Relaxed point defects in Tc2Al2GeSi (Pc)

Each is one defect in a periodic cell, named by the atoms that it adds and removes. Nearby atoms may have rearranged, and its site needn't be the most stable one. Unless it was free, the lattice is the bulk crystal's, which may come from another functional.

One interstitial H atom (Al8Ge4HSi4Tc8), relaxed in r2SCAN with the lattice free:
25
Lattice="0.4821 -4.6491 -6.0028 -0.5088 -4.6618 6.0108 -5.9514 4.6382 0.0163" pbc="T T T"
Al -3.697 -0.649 -4.023
Tc -2.778 -2.944 -3.035
Tc -5.699 0.584 -2.996
Ge -1.836 -5.256 -2.024
Si -4.794 -1.79 -2.008
Ge -1.834 -0.648 -2.033
Al -3.957 -4.106 -1.015
Al -0.894 -2.958 -0.999
Al -4.039 0.5 -1.011
Al -0.769 -7.616 -0.949
Tc -3.038 -6.482 -0.036
Tc -0.025 -5.35 0.003
Tc -3.029 -1.8 -0.034
Tc -5.938 3.958 0.004
Ge -2.091 -4.12 0.98
Ge -2.084 0.508 0.992
Si -5.045 1.687 1.037
Si -5.04 -2.971 1.053
Al -1.17 -6.459 1.981
Al -1.146 -1.793 1.99
Al -4.198 -0.65 1.988
Tc -3.281 -2.951 2.975
Tc -6.206 0.569 3.011
Si -5.348 -1.779 4.001
H -3.079 -3.065 4.739
